Relaxed crystal structures

CrFeB8 (P21212), relaxed in r2SCAN:
{"group": "P2_12_12", "cell": {"a": 4.625, "b": 5.338, "c": 5.902}, "sites": [["Cr", "2a", 0, 0, 0.1304], ["Fe", "2a", 0, 0, 0.6176], ["B", "4c", 0.1636, 0.6309, 0.1239], ["B", "4c", 0.1636, 0.6308, 0.6254], ["B", "4c", 0.2349, 0.3168, 0.1245], ["B", "4c", 0.2364, 0.3148, 0.6256]]}

CrFeB8 (P21/c), relaxed in r2SCAN:
{"group": "P2_1/c", "cell": {"a": 5.896, "b": 5.344, "c": 5.485, "beta": 122.39}, "sites": [["Cr", "2a", 0, 0, 0], ["Fe", "2b", 0.5, 0, 0], ["B", "4e", 0.0782, 0.6321, 0.1629], ["B", "4e", 0.5852, 0.6306, 0.1665], ["B", "4e", 0.1134, 0.3177, 0.2318], ["B", "4e", 0.6209, 0.315, 0.2371]]}

FeCrW2N4 (P21/m), relaxed in r2SCAN:
{"group": "P2_1/m", "cell": {"a": 4.943, "b": 2.875, "c": 10.959, "beta": 90.97}, "sites": [["Fe", "2e", 0.2126, 0.25, 0.0007], ["Cr", "2e", 0.2495, 0.25, 0.4996], ["W", "2e", 0.2436, 0.25, 0.2541], ["W", "2e", 0.2597, 0.25, 0.7459], ["N", "2e", 0.5874, 0.25, 0.6204], ["N", "2e", 0.5954, 0.25, 0.8645], ["N", "2e", 0.9049, 0.25, 0.1373], ["N", "2e", 0.9125, 0.25, 0.3792]]}

Fe3Cr3W8N16 (P-3m1), relaxed in r2SCAN:
{"group": "P-3m1", "cell": {"a": 5.753, "c": 10.497}, "sites": [["Fe", "3e", 0.5, 0, 0], ["Cr", "3f", 0.5, 0, 0.5], ["W", "2d", "1/3", "2/3", 0.2512], ["W", "6i", 0.8359, 0.1641, 0.2536], ["N", "2d", "2/3", "1/3", 0.1321], ["N", "6i", 0.1676, 0.8324, 0.131], ["N", "2d", "2/3", "1/3", 0.3812], ["N", "6i", 0.1718, 0.8282, 0.3769]]}

Fe3Cr3W8N16 (R-3m), relaxed in r2SCAN:
{"group": "R-3m", "cell": {"a": 5.75, "c": 31.737}, "sites": [["Fe", "9e", 0.5, 0, 0], ["Cr", "9d", 0.5, 0, 0.5], ["W", "6c", 0, 0, 0.0812], ["W", "18h", 0.4978, 0.5022, 0.0862], ["N", "6c", 0, 0, 0.7124], ["N", "18h", 0.1723, 0.8277, 0.0445], ["N", "6c", 0, 0, 0.7949], ["N", "18h", 0.1583, 0.8417, 0.1255]]}

Fe2CrW2N5 (R3m), relaxed in r2SCAN:
{"group": "R3m", "cell": {"a": 2.888, "c": 40.189}, "sites": [["Fe", "3a", 0, 0, 0], ["Fe", "3a", 0, 0, 0.8629], ["Cr", "3a", 0, 0, 0.1374], ["W", "3a", 0, 0, 0.0685], ["W", "3a", 0, 0, 0.9318], ["N", "3a", 0, 0, 0.703], ["N", "3a", 0, 0, 0.7678], ["N", "3a", 0, 0, 0.4974], ["N", "3a", 0, 0, 0.233], ["N", "3a", 0, 0, 0.2976]]}

Fe2CrWN4 (Cmcm), relaxed in r2SCAN:
{"group": "Cmcm", "cell": {"a": 2.912, "b": 5.076, "c": 20.421}, "sites": [["Fe", "8f", 0, 0.3543, 0.1136], ["Cr", "4a", 0, 0, 0], ["W", "4c", 0, 0.3533, 0.25], ["N", "8f", 0, 0.021, 0.1873], ["N", "8f", 0, 0.3325, 0.5581]]}
